Relaxed structures from a DFT study of these cases:
- perovskite SrTiO3 with 2 La for Sr and 2 Al for Ti in 8 formula units; one quasi-random cell, stress-free
- perovskite LaAlO3; stress-free

They can include metastable forms, forms that only their symmetry keeps from distorting, and reference structures, such as a clean host or a free molecule. Many lattices were held, and may come from another functional. Learned potentials proposed many of the starting structures, and made any amorphous part.

A crystal, started in the perovskite structure (AlLaSr3Ti3O12), loosely relaxed in PBEsol with the lattice free:
{"group": "Cc", "cell": {"a": 10.91, "b": 10.955, "c": 7.71, "beta": 90.01}, "sites": [["Al", "4a", 0.2507, 0.4999, 0.2471], ["La", "4a", 0.4916, 0.4991, 0.4979], ["O", "4a", 0.012, 0.2255, 0.4962], ["O", "4a", 0.1218, 0.1208, 0.7781], ["O", "4a", 0.1227, 0.1218, 0.2119], ["O", "4a", 0.1268, 0.3751, 0.2549], ["O", "4a", 0.1273, 0.3746, 0.739], ["O", "4a", 0.2461, 0.0297, 0.4947], ["O", "4a", 0.2562, 0.4928, 0.997], ["O", "4a", 0.3749, 0.1255, 0.7749], ["O", "4a", 0.3756, 0.125, 0.2158], ["O", "4a", 0.3784, 0.3786, 0.2551], ["O", "4a", 0.3792, 0.3794, 0.7384], ["O", "4a", 0.49, 0.2343, 0.4963], ["Sr", "4a", 0.0088, 0.4993, 0.9976], ["Sr", "4a", 0.2507, 0.2579, 0.9971], ["Sr", "4a", 0.2518, 0.2606, 0.4981], ["Ti", "4a", 0.0018, 0.2528, 0.7476], ["Ti", "4a", 0.0023, 0.2527, 0.2472], ["Ti", "4a", 0.2516, 0.0007, 0.2512]]}

A crystal, started in the perovskite structure (AlLaSr3Ti3O12), relaxed in PBEsol with the lattice free:
{"group": "Cm", "cell": {"a": 10.943, "b": 10.923, "c": 7.708, "beta": 90.0}, "sites": [["Al", "2a", 0.2494, 0.5, 0.2486], ["Al", "2a", 0.2495, 0.5, 0.7496], ["La", "2a", 0.4867, 0.5, 0.9998], ["La", "2a", 0.4887, 0.5, 0.4993], ["O", "2a", 0.215, 0, 0.9974], ["O", "2a", 0.2481, 0.5, 0.999], ["O", "2a", 0.2613, 0.5, 0.499], ["O", "2a", 0.2797, 0, 0.4976], ["O", "4b", 0.0187, 0.2324, 0.9985], ["O", "4b", 0.1226, 0.1219, 0.7137], ["O", "4b", 0.1227, 0.122, 0.2818], ["O", "4b", 0.1259, 0.3751, 0.2548], ["O", "4b", 0.1259, 0.375, 0.7431], ["O", "4b", 0.3736, 0.1263, 0.7787], ["O", "4b", 0.3737, 0.1263, 0.2171], ["O", "4b", 0.3781, 0.3795, 0.2415], ["O", "4b", 0.3782, 0.3795, 0.7563], ["O", "4b", 0.4815, 0.2424, 0.4986], ["Sr", "2a", 0.0101, 0.5, 0.9992], ["Sr", "2a", 0.0107, 0.5, 0.4998], ["Sr", "4b", 0.2491, 0.2554, 0.4994], ["Sr", "4b", 0.2507, 0.2572, 0.9995], ["Ti", "2a", 0.2496, 0, 0.751], ["Ti", "2a", 0.2508, 0, 0.2531], ["Ti", "4b", 0.0007, 0.253, 0.7491], ["Ti", "4b", 0.0007, 0.2531, 0.2495]]}

A crystal, started in the perovskite structure (AlLaSr3Ti3O12), relaxed in r2SCAN+rVV10 with the lattice free:
{"group": "Amm2", "cell": {"a": 7.725, "b": 10.941, "c": 10.953}, "sites": [["Al", "4c", 0.2505, 0, 0.2507], ["La", "2a", 0, 0, 0.0118], ["La", "2b", 0.5, 0, 0.0126], ["O", "2a", 0, 0, 0.2403], ["O", "2a", 0, 0, 0.724], ["O", "2b", 0.5, 0, 0.2509], ["O", "2b", 0.5, 0, 0.7815], ["O", "4d", 0, 0.2432, 0.5161], ["O", "4e", 0.5, 0.2345, 0.9839], ["O", "8f", 0.2204, 0.1223, 0.8774], ["O", "8f", 0.2453, 0.1246, 0.374], ["O", "8f", 0.2559, 0.1206, 0.1225], ["O", "8f", 0.2772, 0.1261, 0.6262], ["Sr", "2a", 0, 0, 0.4899], ["Sr", "2b", 0.5, 0, 0.4899], ["Sr", "4d", 0, 0.2443, 0.2506], ["Sr", "4e", 0.5, 0.2429, 0.2492], ["Ti", "4c", 0.2492, 0, 0.7492], ["Ti", "8f", 0.2498, 0.2467, 0.4989]]}

A crystal, started in the perovskite structure (AlLaSr3Ti3O12), relaxed in LDA with the lattice free:
{"group": "Amm2", "cell": {"a": 7.637, "b": 10.827, "c": 10.852}, "sites": [["Al", "4c", 0.2504, 0, 0.2507], ["La", "2a", 0, 0, 0.0111], ["La", "2b", 0.5, 0, 0.013], ["O", "2a", 0, 0, 0.239], ["O", "2a", 0, 0, 0.7196], ["O", "2b", 0.5, 0, 0.2523], ["O", "2b", 0.5, 0, 0.7855], ["O", "4d", 0, 0.2418, 0.5191], ["O", "4e", 0.5, 0.2323, 0.9808], ["O", "8f", 0.2154, 0.1221, 0.8774], ["O", "8f", 0.244, 0.1248, 0.374], ["O", "8f", 0.2574, 0.1207, 0.1222], ["O", "8f", 0.282, 0.1262, 0.6264], ["Sr", "2a", 0, 0, 0.4889], ["Sr", "2b", 0.5, 0, 0.4898], ["Sr", "4d", 0, 0.2445, 0.2508], ["Sr", "4e", 0.5, 0.2426, 0.2493], ["Ti", "4c", 0.2492, 0, 0.7493], ["Ti", "8f", 0.2499, 0.247, 0.4992]]}
